Relaxed structures from a DFT study of Hf(NMe2)4 adsorbed on bare Ta(110)

They can include metastable forms and reference structures, such as a clean host or a free molecule. Learned potentials proposed many of the starting structures, and made any amorphous part.

A slab (C8H24HfN4Ta64), relaxed in r2SCAN+rVV10 with the first 32 atoms held:
101
Lattice="11.4097 0 0 -3.8032 10.7572 0 0 0 31" pbc="T T F"
Ta 0.951 1.345 5
Ta 3.803 1.345 5
Ta 6.656 1.345 5
Ta 9.508 1.345 5
Ta 0 4.034 5
Ta 2.852 4.034 5
Ta 5.705 4.034 5
Ta 8.557 4.034 5
Ta -0.951 6.723 5
Ta 1.902 6.723 5
Ta 4.754 6.723 5
Ta 7.606 6.723 5
Ta -1.902 9.412 5
Ta 0.951 9.412 5
Ta 3.803 9.412 5
Ta 6.656 9.412 5
Ta 0 0 7.329
Ta 2.852 0 7.329
Ta 5.705 0 7.329
Ta 8.557 0 7.329
Ta -0.951 2.689 7.329
Ta 1.902 2.689 7.329
Ta 4.754 2.689 7.329
Ta 7.606 2.689 7.329
Ta -1.902 5.379 7.329
Ta 0.951 5.379 7.329
Ta 3.803 5.379 7.329
Ta 6.656 5.379 7.329
Ta -2.852 8.068 7.329
Ta 0 8.068 7.329
Ta 2.852 8.068 7.329
Ta 5.705 8.068 7.329
Ta 0.947 1.338 9.62
Ta 6.642 1.35 9.637
Ta 9.493 1.354 9.637
Ta 0 4.031 9.646
Ta 8.547 4.045 9.636
Ta -0.938 6.725 9.634
Ta -1.899 9.412 9.619
Ta 0.955 9.401 9.633
Ta 3.805 9.412 9.648
Ta 6.661 9.419 9.619
Ta 3.808 1.352 9.669
Ta 2.864 4.024 9.661
Ta 5.693 4.042 9.707
Ta 1.915 6.719 9.699
Ta 4.766 6.716 9.666
Ta 7.596 6.717 9.668
Ta 1.924 2.661 11.833
Ta 7.6 2.697 11.826
Ta -2.841 8.089 11.841
Ta 5.75 8.061 11.832
Ta -0.968 10.741 11.845
Ta 0.001 0.004 11.883
Ta -0.926 2.661 11.884
Ta -1.873 5.371 11.85
Ta 0.828 5.375 11.912
Ta -0.009 8.082 11.894
Ta 2.831 8.19 11.946
Ta 1.915 10.73 11.851
Ta 4.786 10.739 11.884
Ta 3.815 5.347 12.012
Ta 4.781 2.693 12.198
Ta 6.655 5.353 12.191
H 4.053 7.748 14.036
H 1.102 5.81 14.237
N 3.232 5.79 14.225
H 2.272 7.681 14.29
N 6.885 5.541 14.446
N 4.719 2.415 14.457
H 1.843 4.197 14.456
H 2.587 2.387 14.573
C 3.244 7.212 14.566
H 6.03 7.491 14.597
H 5.722 0.548 14.658
Hf 4.968 4.562 14.687
C 1.955 5.252 14.701
H 8.992 5.35 14.666
H 3.358 0.832 14.842
H 6.777 1.955 14.781
H 8.107 3.826 14.774
H 7.78 7.44 14.779
C 5.786 1.579 15.043
C 3.456 1.91 15.031
C 8.066 4.883 15.039
C 6.851 6.903 15.014
H 3.39 7.418 15.634
H 1.817 5.375 15.783
H 5.685 1.529 16.135
H 3.422 2.085 16.117
H 8.062 4.992 16.132
H 6.729 6.865 16.107
H 6.392 3.547 16.733
N 4.689 4.812 16.726
H 3.088 6.09 17.198
C 5.715 4.061 17.428
C 3.859 5.497 17.687
H 5.287 3.284 18.081
H 6.345 4.711 18.055
H 4.45 6.179 18.318
H 3.356 4.792 18.366

A slab (C8H24HfN4Ta64), relaxed in r2SCAN+rVV10 with the first 32 atoms held:
101
Lattice="11.4097 0 0 -3.8032 10.7572 0 0 0 31" pbc="T T F"
Ta 0.951 1.345 5
Ta 3.803 1.345 5
Ta 6.656 1.345 5
Ta 9.508 1.345 5
Ta 0 4.034 5
Ta 2.852 4.034 5
Ta 5.705 4.034 5
Ta 8.557 4.034 5
Ta -0.951 6.723 5
Ta 1.902 6.723 5
Ta 4.754 6.723 5
Ta 7.606 6.723 5
Ta -1.902 9.412 5
Ta 0.951 9.412 5
Ta 3.803 9.412 5
Ta 6.656 9.412 5
Ta 0 0 7.329
Ta 2.852 0 7.329
Ta 5.705 0 7.329
Ta 8.557 0 7.329
Ta -0.951 2.689 7.329
Ta 1.902 2.689 7.329
Ta 4.754 2.689 7.329
Ta 7.606 2.689 7.329
Ta -1.902 5.379 7.329
Ta 0.951 5.379 7.329
Ta 3.803 5.379 7.329
Ta 6.656 5.379 7.329
Ta -2.852 8.068 7.329
Ta 0 8.068 7.329
Ta 2.852 8.068 7.329
Ta 5.705 8.068 7.329
Ta 0.947 1.345 9.619
Ta 3.798 1.338 9.619
Ta 6.653 1.345 9.648
Ta 9.503 1.357 9.632
Ta -0.013 4.032 9.634
Ta -0.952 6.727 9.647
Ta 1.911 6.712 9.636
Ta -1.899 9.419 9.621
Ta 0.966 9.403 9.638
Ta 3.816 9.407 9.637
Ta 2.862 4.04 9.668
Ta 5.693 4.041 9.666
Ta 8.543 4.038 9.699
Ta 4.766 6.716 9.707
Ta 7.594 6.734 9.661
Ta 6.65 9.406 9.669
Ta 0.017 0.017 11.845
Ta 8.543 0.028 11.85
Ta 1.89 2.668 11.84
Ta 4.71 2.695 11.832
Ta 2.857 8.06 11.826
Ta 8.533 8.096 11.833
Ta 5.673 0.019 11.884
Ta 7.627 2.568 11.948
Ta -0.942 2.675 11.893
Ta -1.78 5.381 11.91
Ta 0.92 5.387 11.851
Ta -0.026 8.097 11.884
Ta -0.952 10.753 11.883
Ta 6.644 5.412 12.013
Ta 3.803 5.404 12.188
Ta 5.675 8.064 12.198
H 6.418 3.005 14.018
N 7.222 4.969 14.227
H 9.353 4.968 14.241
H 8.195 3.085 14.299
N 3.57 5.208 14.443
H 8.596 6.571 14.477
N 5.731 8.341 14.457
H 4.441 3.265 14.594
C 7.217 3.545 14.562
H 7.862 8.389 14.573
H 1.462 5.382 14.657
C 8.495 5.512 14.711
Hf 5.484 6.194 14.686
H 4.712 10.2 14.659
H 2.69 3.301 14.769
H 2.334 6.912 14.77
H 3.668 8.784 14.778
H 7.077 9.934 14.85
C 3.613 3.846 15.009
C 2.383 5.855 15.034
C 6.989 8.855 15.034
C 4.655 9.168 15.042
H 7.052 3.334 15.627
H 8.631 5.378 15.791
H 3.731 3.883 16.101
H 2.384 5.744 16.126
H 7.024 8.674 16.119
H 4.755 9.217 16.135
N 5.754 5.94 16.727
H 4.046 7.2 16.731
H 7.354 4.662 17.2
C 4.722 6.685 17.427
C 6.579 5.251 17.688
H 4.091 6.03 18.048
H 5.144 7.46 18.085
H 5.985 4.565 18.312
H 7.078 5.953 18.374

A slab (C8H24HfN4Ta64), relaxed in r2SCAN+rVV10 with the first 32 atoms held:
101
Lattice="11.4097 0 0 -3.8032 10.7572 0 0 0 31" pbc="T T F"
Ta 0.951 1.345 5
Ta 3.803 1.345 5
Ta 6.656 1.345 5
Ta 9.508 1.345 5
Ta 0 4.034 5
Ta 2.852 4.034 5
Ta 5.705 4.034 5
Ta 8.557 4.034 5
Ta -0.951 6.723 5
Ta 1.902 6.723 5
Ta 4.754 6.723 5
Ta 7.606 6.723 5
Ta -1.902 9.412 5
Ta 0.951 9.412 5
Ta 3.803 9.412 5
Ta 6.656 9.412 5
Ta 0 0 7.329
Ta 2.852 0 7.329
Ta 5.705 0 7.329
Ta 8.557 0 7.329
Ta -0.951 2.689 7.329
Ta 1.902 2.689 7.329
Ta 4.754 2.689 7.329
Ta 7.606 2.689 7.329
Ta -1.902 5.379 7.329
Ta 0.951 5.379 7.329
Ta 3.803 5.379 7.329
Ta 6.656 5.379 7.329
Ta -2.852 8.068 7.329
Ta 0 8.068 7.329
Ta 2.852 8.068 7.329
Ta 5.705 8.068 7.329
Ta 6.647 1.345 9.649
Ta 0.946 1.351 9.637
Ta 9.497 1.355 9.641
Ta 0.006 4.034 9.645
Ta -0.949 6.712 9.648
Ta 1.915 6.716 9.644
Ta -1.901 9.416 9.604
Ta 0.956 9.411 9.634
Ta 3.802 9.418 9.646
Ta 6.648 9.409 9.649
Ta 3.813 1.364 9.677
Ta 2.851 4.024 9.653
Ta 5.699 4.027 9.657
Ta 8.558 4.046 9.659
Ta 4.768 6.727 9.656
Ta 7.596 6.707 9.683
Ta -2.817 8.138 11.815
Ta -0.976 10.721 11.819
Ta 11.393 0.013 11.881
Ta -0.925 2.694 11.88
Ta 1.865 2.686 11.896
Ta 7.601 2.695 11.867
Ta 0.924 5.383 11.892
Ta 3.797 5.386 11.854
Ta 0.028 8.051 11.874
Ta 2.843 8.095 11.888
Ta 5.665 8.117 11.93
Ta 1.92 10.733 11.873
Ta 4.769 10.742 11.883
Ta -1.842 5.364 11.954
Ta 6.579 5.277 12.085
Ta 4.791 2.744 12.161
H 8.976 6.562 13.782
H 6.914 7.914 14.081
N 7.01 5.782 14.207
N 4.458 2.366 14.306
H 2.38 1.916 14.39
H 8.903 4.828 14.359
H 5.791 0.711 14.463
H 2.778 3.651 14.545
C 8.442 5.819 14.466
H 5.37 7.096 14.506
H 4.066 0.293 14.57
C 6.451 7.062 14.648
C 4.822 1.045 14.848
C 3.102 2.646 14.811
H 7.778 1.055 14.908
Hf 5.97 3.915 14.895
H 3.619 5.855 14.92
H 8.691 6.208 15.462
H 9.216 1.801 15.587
H 6.669 7.266 15.706
C 8.141 1.643 15.751
N 7.439 2.907 15.847
H 4.885 1.066 15.947
H 3.056 2.542 15.904
C 3.705 5.688 16.002
N 4.791 4.78 16.317
H 2.737 5.293 16.342
H 3.846 6.672 16.474
H 8.02 1.054 16.672
H 9.084 3.927 16.711
C 8.019 3.729 16.9
H 7.513 4.701 16.977
C 4.826 4.5 17.739
H 7.936 3.244 17.882
H 5.585 3.754 17.976
H 3.858 4.109 18.085
H 5.037 5.405 18.329

The free adsorbate (C8H24HfN4), relaxed in r2SCAN+rVV10:
37
C8H24HfN4
Hf -0.007 -0.013 -0.019
C 2.359 0.499 -1.864
N 1.72 0.88 -0.62
C 2.495 1.863 0.103
H 2.473 1.358 -2.542
H 3.364 0.082 -1.697
H 1.769 -0.259 -2.387
H 3.502 1.49 0.347
H 2.003 2.126 1.042
H 2.626 2.786 -0.481
C -2.881 0.582 -0.428
N -1.562 0.951 -0.901
C -1.61 2.004 -1.888
H -2.816 -0.201 0.338
H -3.411 1.435 0.023
H -3.515 0.194 -1.24
H -2.083 2.915 -1.49
H -2.189 1.704 -2.774
H -0.602 2.264 -2.215
C 1.187 -2.73 -0.228
N 0.004 -1.969 -0.575
C -0.958 -2.757 -1.309
H 1.914 -2.1 0.301
H 1.694 -3.129 -1.119
H 0.953 -3.582 0.427
H -1.832 -2.155 -1.563
H -0.534 -3.146 -2.247
H -1.302 -3.625 -0.727
C 0.038 -0.859 3.007
N -0.186 0.159 2.005
C -0.633 1.404 2.594
H 0.362 -1.793 2.544
H 0.809 -0.556 3.731
H -0.877 -1.073 3.582
H -0.826 2.153 1.819
H -1.564 1.275 3.167
H 0.116 1.824 3.283

A slab (C8H24HfN4Ta64), relaxed in rev-vdW-DF2 with the first 32 atoms held:
101
Lattice="11.4314 0 0 -3.8105 10.7776 0 0 0 31.0589" pbc="T T F"
Ta 0.953 1.348 5.009
Ta 3.81 1.348 5.009
Ta 6.669 1.348 5.009
Ta 9.526 1.348 5.009
Ta 0 4.042 5.009
Ta 2.857 4.042 5.009
Ta 5.716 4.042 5.009
Ta 8.573 4.042 5.009
Ta -0.953 6.736 5.009
Ta 1.906 6.736 5.009
Ta 4.763 6.736 5.009
Ta 7.621 6.736 5.009
Ta -1.906 9.43 5.009
Ta 0.953 9.43 5.009
Ta 3.81 9.43 5.009
Ta 6.669 9.43 5.009
Ta 0 0 7.343
Ta 2.857 0 7.343
Ta 5.716 0 7.343
Ta 8.573 0 7.343
Ta -0.953 2.694 7.343
Ta 1.906 2.694 7.343
Ta 4.763 2.694 7.343
Ta 7.621 2.694 7.343
Ta -1.906 5.389 7.343
Ta 0.953 5.389 7.343
Ta 3.81 5.389 7.343
Ta 6.669 5.389 7.343
Ta -2.857 8.083 7.343
Ta 0 8.083 7.343
Ta 2.857 8.083 7.343
Ta 5.716 8.083 7.343
Ta 0.951 1.343 9.642
Ta -1.906 9.43 9.637
Ta 6.672 9.433 9.641
Ta 3.818 1.364 9.689
Ta 6.653 1.357 9.662
Ta 9.512 1.357 9.66
Ta 0.006 4.041 9.665
Ta 2.879 4.039 9.69
Ta 5.703 4.051 9.715
Ta 8.559 4.053 9.663
Ta -0.941 6.737 9.653
Ta 1.921 6.725 9.701
Ta 4.772 6.717 9.69
Ta 7.608 6.723 9.69
Ta 0.955 9.419 9.653
Ta 3.814 9.426 9.664
Ta 11.429 0 11.896
Ta -0.923 2.674 11.902
Ta 1.923 2.687 11.852
Ta 7.631 2.684 11.864
Ta -1.869 5.388 11.868
Ta 0.858 5.397 11.919
Ta -2.847 8.098 11.857
Ta -0.014 8.094 11.922
Ta 5.734 8.065 11.85
Ta 2.819 8.172 11.916
Ta 1.919 10.746 11.87
Ta -0.966 10.761 11.855
Ta 4.793 10.758 11.902
Ta 3.816 5.387 12.086
Ta 4.801 2.718 12.201
Ta 6.663 5.339 12.207
N 4.717 2.37 14.444
N 3.314 5.757 14.4
H 1.184 5.877 14.378
H 2.542 7.747 14.361
H 1.837 4.215 14.533
N 6.97 5.5 14.45
H 4.325 7.639 14.522
H 5.673 0.466 14.634
H 2.577 2.409 14.551
H 6.283 7.526 14.579
Hf 5.044 4.51 14.747
H 9.072 5.158 14.657
H 3.304 0.816 14.81
H 6.771 1.855 14.772
H 8.077 3.692 14.764
C 1.998 5.257 14.835
C 3.382 7.166 14.824
H 8.02 7.313 14.842
C 5.762 1.501 15.03
C 3.436 1.897 15.011
C 8.108 4.758 15.038
C 7.028 6.858 15.034
H 1.858 5.335 15.931
H 3.259 7.285 15.918
H 5.652 1.446 16.129
H 3.405 2.063 16.107
H 8.115 4.863 16.139
H 6.858 6.822 16.129
N 5.071 4.484 16.844
H 6.778 3.219 16.979
H 3.397 5.727 17.229
C 6.059 3.748 17.62
C 4.168 5.156 17.761
H 5.578 2.991 18.274
H 6.639 4.423 18.283
H 3.649 4.433 18.424
H 4.711 5.864 18.422

A slab (C8H24HfN4Ta64), relaxed in vdW-DF2 with the first 32 atoms held:
101
Lattice="11.7143 0 0 -3.9048 11.0444 0 0 0 31.8277" pbc="T T F"
Ta 0.976 1.381 5.133
Ta 3.905 1.381 5.133
Ta 6.834 1.381 5.133
Ta 9.762 1.381 5.133
Ta 0 4.142 5.133
Ta 2.928 4.142 5.133
Ta 5.857 4.142 5.133
Ta 8.786 4.142 5.133
Ta -0.976 6.902 5.133
Ta 1.953 6.902 5.133
Ta 4.881 6.902 5.133
Ta 7.809 6.902 5.133
Ta -1.953 9.663 5.133
Ta 0.976 9.663 5.133
Ta 3.905 9.663 5.133
Ta 6.834 9.663 5.133
Ta 0 0 7.525
Ta 2.928 0 7.525
Ta 5.857 0 7.525
Ta 8.786 0 7.525
Ta -0.976 2.761 7.525
Ta 1.953 2.761 7.525
Ta 4.881 2.761 7.525
Ta 7.809 2.761 7.525
Ta -1.953 5.523 7.525
Ta 0.976 5.523 7.525
Ta 3.905 5.523 7.525
Ta 6.834 5.523 7.525
Ta -2.928 8.283 7.525
Ta 0 8.283 7.525
Ta 2.928 8.283 7.525
Ta 5.857 8.283 7.525
Ta 0.973 1.378 9.887
Ta 3.915 1.399 9.928
Ta 6.816 1.384 9.901
Ta 9.746 1.392 9.908
Ta 0.002 4.137 9.912
Ta 2.945 4.136 9.916
Ta 8.777 4.157 9.9
Ta -0.968 6.904 9.891
Ta 1.967 6.892 9.907
Ta 4.891 6.889 9.917
Ta 7.796 6.887 9.928
Ta -1.952 9.664 9.877
Ta 0.978 9.655 9.891
Ta 3.909 9.664 9.912
Ta 6.835 9.668 9.888
Ta 5.854 4.144 9.977
Ta 7.777 2.787 12.134
Ta -2.915 8.286 12.137
Ta -0.972 11.031 12.138
Ta 11.709 0.005 12.195
Ta -0.961 2.74 12.2
Ta 1.944 2.756 12.152
Ta -1.917 5.528 12.161
Ta 0.941 5.536 12.18
Ta 3.954 5.484 12.24
Ta 0.007 8.278 12.209
Ta 2.904 8.31 12.181
Ta 5.857 8.296 12.153
Ta 1.96 11.007 12.16
Ta 4.906 11.038 12.2
Ta 4.897 2.793 12.569
Ta 6.803 5.5 12.567
N 4.778 2.497 14.878
N 7.028 5.736 14.876
H 5.784 0.605 15.047
H 2.632 2.47 14.996
H 9.155 5.482 15.047
H 6.279 7.747 14.979
H 3.392 0.9 15.239
H 6.847 2.003 15.213
H 8.234 3.987 15.223
H 1.303 5.8 15.221
H 8.018 7.608 15.222
H 2.719 7.841 15.239
Hf 5.091 4.68 15.334
C 3.49 1.972 15.446
C 7.054 7.13 15.433
C 5.855 1.621 15.457
C 8.233 5.051 15.46
N 3.4 5.854 15.609
H 1.997 4.25 15.703
H 4.407 7.729 15.746
C 2.049 5.323 15.875
C 3.418 7.301 15.896
H 5.747 1.553 16.545
H 3.46 2.12 16.536
H 8.258 5.184 16.546
H 6.906 7.114 16.523
H 1.751 5.52 16.916
H 3.113 7.495 16.935
H 7.278 3.18 17.285
N 5.517 4.385 17.399
C 6.62 3.63 18.025
H 3.85 5.518 18.09
C 4.686 4.948 18.486
H 6.234 2.822 18.665
H 7.233 4.282 18.666
H 4.284 4.151 19.129
H 5.279 5.613 19.133

A slab (Ta64), relaxed in rev-vdW-DF2 with the first 32 atoms held:
64
Lattice="11.4314 0 0 -3.8105 10.7776 0 0 0 31.0589" pbc="T T F"
Ta 0.953 1.348 5.009
Ta 3.81 1.348 5.009
Ta 6.669 1.348 5.009
Ta 9.526 1.348 5.009
Ta 0 4.042 5.009
Ta 2.857 4.042 5.009
Ta 5.716 4.042 5.009
Ta 8.573 4.042 5.009
Ta -0.953 6.736 5.009
Ta 1.906 6.736 5.009
Ta 4.763 6.736 5.009
Ta 7.621 6.736 5.009
Ta -1.906 9.43 5.009
Ta 0.953 9.43 5.009
Ta 3.81 9.43 5.009
Ta 6.669 9.43 5.009
Ta 0 0 7.343
Ta 2.857 0 7.343
Ta 5.716 0 7.343
Ta 8.573 0 7.343
Ta -0.953 2.694 7.343
Ta 1.906 2.694 7.343
Ta 4.763 2.694 7.343
Ta 7.621 2.694 7.343
Ta -1.906 5.389 7.343
Ta 0.953 5.389 7.343
Ta 3.81 5.389 7.343
Ta 6.669 5.389 7.343
Ta -2.857 8.083 7.343
Ta 0 8.083 7.343
Ta 2.857 8.083 7.343
Ta 5.716 8.083 7.343
Ta 0.953 1.348 9.668
Ta 3.81 1.348 9.668
Ta 6.669 1.348 9.667
Ta 9.526 1.348 9.668
Ta 0 4.042 9.668
Ta 2.858 4.042 9.668
Ta 5.716 4.042 9.668
Ta 8.573 4.042 9.668
Ta -0.953 6.736 9.668
Ta 1.906 6.736 9.668
Ta 4.763 6.736 9.668
Ta 7.621 6.736 9.668
Ta -1.906 9.43 9.668
Ta 0.953 9.43 9.668
Ta 3.81 9.43 9.668
Ta 6.669 9.43 9.668
Ta 0 0 11.903
Ta 2.857 0 11.903
Ta 5.717 0 11.903
Ta 8.573 0 11.903
Ta -0.953 2.695 11.903
Ta 1.906 2.694 11.903
Ta 4.763 2.694 11.903
Ta 7.622 2.694 11.903
Ta -1.905 5.388 11.903
Ta 0.953 5.389 11.903
Ta 3.811 5.388 11.903
Ta 6.669 5.389 11.903
Ta -2.858 8.083 11.903
Ta 0.001 8.083 11.903
Ta 2.857 8.082 11.903
Ta 5.716 8.083 11.903

A slab (Ta64), relaxed in vdW-DF2 with the first 32 atoms held:
64
Lattice="11.7143 0 0 -3.9048 11.0444 0 0 0 31.8277" pbc="T T F"
Ta 0.976 1.381 5.133
Ta 3.905 1.381 5.133
Ta 6.834 1.381 5.133
Ta 9.762 1.381 5.133
Ta 0 4.142 5.133
Ta 2.928 4.142 5.133
Ta 5.857 4.142 5.133
Ta 8.786 4.142 5.133
Ta -0.976 6.902 5.133
Ta 1.953 6.902 5.133
Ta 4.881 6.902 5.133
Ta 7.809 6.902 5.133
Ta -1.953 9.663 5.133
Ta 0.976 9.663 5.133
Ta 3.905 9.663 5.133
Ta 6.834 9.663 5.133
Ta 0 0 7.525
Ta 2.928 0 7.525
Ta 5.857 0 7.525
Ta 8.786 0 7.525
Ta -0.976 2.761 7.525
Ta 1.953 2.761 7.525
Ta 4.881 2.761 7.525
Ta 7.809 2.761 7.525
Ta -1.953 5.523 7.525
Ta 0.976 5.523 7.525
Ta 3.905 5.523 7.525
Ta 6.834 5.523 7.525
Ta -2.928 8.283 7.525
Ta 0 8.283 7.525
Ta 2.928 8.283 7.525
Ta 5.857 8.283 7.525
Ta 0.976 1.38 9.906
Ta 3.905 1.381 9.906
Ta 6.833 1.38 9.906
Ta 9.762 1.381 9.906
Ta 0 4.142 9.906
Ta 2.929 4.141 9.906
Ta 5.857 4.142 9.906
Ta 8.786 4.142 9.906
Ta -0.976 6.903 9.906
Ta 1.953 6.903 9.906
Ta 4.881 6.903 9.906
Ta 7.809 6.903 9.906
Ta -1.952 9.664 9.906
Ta 0.976 9.664 9.906
Ta 3.905 9.664 9.906
Ta 6.834 9.664 9.906
Ta 0.001 0 12.192
Ta 2.929 0 12.192
Ta 5.857 -0.001 12.192
Ta 8.785 0 12.191
Ta -0.976 2.761 12.191
Ta 1.953 2.76 12.191
Ta 4.882 2.762 12.192
Ta 7.811 2.761 12.191
Ta -1.952 5.523 12.192
Ta 0.977 5.521 12.191
Ta 3.905 5.522 12.191
Ta 6.833 5.521 12.192
Ta -2.928 8.283 12.192
Ta 0.001 8.283 12.192
Ta 2.93 8.283 12.191
Ta 5.859 8.283 12.191
